Relaxed structures: Fm-3m Pd(111) on P63/mmc TiSe(10-10)

10 cells of Pd(111) on 3 of TiSe(10-10), with [2-31] along [1-21-3]; the film is strained by +4.6% and +0.5% in the plane and −2.2% along its normal. The learned potential PET-MAD placed the film on the substrate, for up to three pairs of terminations. DFT then relaxed up to 6 Å on each side of the interface, with the rest of the substrate held and the rest of the film rigid, and the same atoms of each slab alone.

The interface (Pd60Se24Ti24), relaxed in r2SCAN+rVV10:
108
Lattice="3.4147 6.7532 0 -6.8294 6.7532 0 0 0 38.4" pbc="T T F"
Se -0.001 1.687 7.514
Se -3.416 8.441 7.514
Se -0.001 8.441 7.514
Ti -1.709 3.178 8.794
Ti -5.125 6.948 8.796
Ti -1.71 6.948 8.796
Ti 1.705 6.948 8.796
Ti -5.123 9.931 8.794
Ti -1.709 9.931 8.794
Se -3.416 5.065 9.379
Se -0.001 5.065 9.379
Se -3.416 11.819 9.379
Se -5.126 8.443 10.705
Se -1.712 8.443 10.705
Se 1.703 8.443 10.705
Ti -3.418 3.418 11.501
Ti -0.003 3.418 11.501
Ti -3.418 6.711 11.498
Ti -0.003 6.711 11.498
Ti -3.418 10.171 11.501
Ti -3.418 13.464 11.498
Se -5.124 5.067 12.508
Se -1.709 5.067 12.508
Se 1.705 5.067 12.508
Se 0 1.669 13.516
Se -3.408 8.422 13.514
Se -0.002 8.439 13.508
Ti -1.708 3.369 14.444
Ti -5.11 6.747 14.492
Ti -1.679 6.754 14.531
Ti 1.679 6.754 14.535
Ti -5.106 10.115 14.458
Ti -1.718 10.129 14.474
Se -0.001 5.042 15.453
Se -3.402 5.052 15.478
Se -3.415 11.802 15.468
Se -1.709 1.726 16.494
Se -5.121 8.442 16.5
Se -1.686 8.467 16.487
Ti 0.036 6.76 17.457
Ti -3.364 6.84 17.629
Ti -3.388 10.062 17.632
Ti -0.045 0.104 17.716
Ti 0.003 10.071 17.733
Ti -0.027 3.238 17.759
Se 1.696 5.036 18.2
Se -5.122 5.084 18.2
Se -1.666 5.107 18.251
Pd 0.246 1.807 19.809
Pd -2.485 2.498 19.845
Pd -1.135 7.256 19.815
Pd -3.88 7.918 19.79
Pd -1.834 9.85 19.871
Pd 1.595 6.669 19.979
Pd -3.283 5.184 20.092
Pd -4.512 10.514 20.122
Pd -0.419 4.424 20.192
Pd -5.997 5.957 20.206
Pd -0.629 8.78 22.123
Pd -1.294 1.389 22.174
Pd 0.037 6.126 22.24
Pd -2.668 6.792 22.188
Pd -5.368 7.504 22.239
Pd -3.342 9.46 22.226
Pd 0.717 3.372 22.305
Pd -2.059 4.047 22.269
Pd -4.774 4.72 22.286
Pd 2.723 5.432 22.311
Pd -0.143 0.229 24.433
Pd -0.85 2.901 24.438
Pd -3.584 3.562 24.429
Pd -1.531 5.611 24.424
Pd -4.239 6.287 24.427
Pd 0.536 7.652 24.406
Pd -2.18 8.309 24.404
Pd -4.914 8.992 24.444
Pd -2.899 11.01 24.45
Pd 1.19 4.945 24.456
Pd 0.348 1.747 26.607
Pd -2.384 2.422 26.607
Pd -0.335 4.448 26.607
Pd -3.067 5.124 26.607
Pd -5.799 5.799 26.607
Pd 1.713 6.474 26.607
Pd -1.018 7.149 26.607
Pd -3.75 7.825 26.607
Pd -1.701 9.851 26.607
Pd -4.433 10.526 26.607
Pd -1.209 1.278 28.768
Pd 0.84 3.304 28.768
Pd -1.892 3.979 28.768
Pd -4.623 4.654 28.768
Pd 0.157 6.005 28.768
Pd -2.575 6.68 28.768
Pd -5.306 7.356 28.768
Pd -0.526 8.706 28.768
Pd -3.257 9.382 28.768
Pd -3.94 12.083 28.768
Pd -0.032 0.135 30.963
Pd -0.715 2.836 30.963
Pd -3.446 3.511 30.963
Pd 1.334 4.862 30.963
Pd -1.398 5.537 30.963
Pd -4.129 6.212 30.963
Pd 0.651 7.563 30.963
Pd -2.08 8.238 30.963
Pd -4.812 8.914 30.963
Pd -2.763 10.94 30.963

The strained slab of Fm-3m Pd(111) alone (Pd60), relaxed in r2SCAN+rVV10:
60
Lattice="3.4147 6.7532 0 -6.8294 6.7532 0 0 0 24" pbc="T T F"
Pd 0.22 1.865 6.557
Pd -2.512 2.537 6.558
Pd -0.462 4.564 6.557
Pd -3.196 5.237 6.557
Pd -5.924 5.916 6.556
Pd 1.588 6.591 6.557
Pd -1.146 7.264 6.557
Pd -3.88 7.939 6.555
Pd -1.834 9.963 6.557
Pd -4.557 10.646 6.556
Pd -1.319 1.375 8.753
Pd 0.729 3.403 8.752
Pd -2.002 4.077 8.753
Pd -4.734 4.75 8.752
Pd 0.047 6.104 8.752
Pd -2.686 6.777 8.752
Pd -5.417 7.454 8.753
Pd -0.637 8.803 8.752
Pd -3.369 9.478 8.753
Pd -4.047 12.18 8.753
Pd -0.132 0.216 10.921
Pd -0.815 2.918 10.919
Pd -3.547 3.592 10.919
Pd 1.235 4.944 10.92
Pd -1.498 5.619 10.919
Pd -4.23 6.293 10.919
Pd 0.55 7.645 10.92
Pd -2.183 8.319 10.919
Pd -4.913 8.996 10.919
Pd -2.864 11.02 10.92
Pd 0.366 1.763 13.089
Pd -2.366 2.438 13.089
Pd -0.317 4.464 13.089
Pd -3.049 5.139 13.089
Pd -5.781 5.814 13.089
Pd 1.732 6.49 13.089
Pd -1 7.165 13.089
Pd -3.732 7.84 13.089
Pd -1.683 9.866 13.089
Pd -4.415 10.542 13.089
Pd -1.19 1.294 15.25
Pd 0.859 3.319 15.25
Pd -1.873 3.995 15.25
Pd -4.605 4.67 15.25
Pd 0.176 6.021 15.25
Pd -2.556 6.696 15.25
Pd -5.288 7.371 15.25
Pd -0.507 8.722 15.25
Pd -3.239 9.397 15.25
Pd -3.922 12.098 15.25
Pd -0.013 0.15 17.445
Pd -0.696 2.851 17.445
Pd -3.428 3.527 17.445
Pd 1.353 4.877 17.445
Pd -1.379 5.553 17.445
Pd -4.111 6.228 17.445
Pd 0.67 7.579 17.445
Pd -2.062 8.254 17.445
Pd -4.794 8.929 17.445
Pd -2.745 10.955 17.445
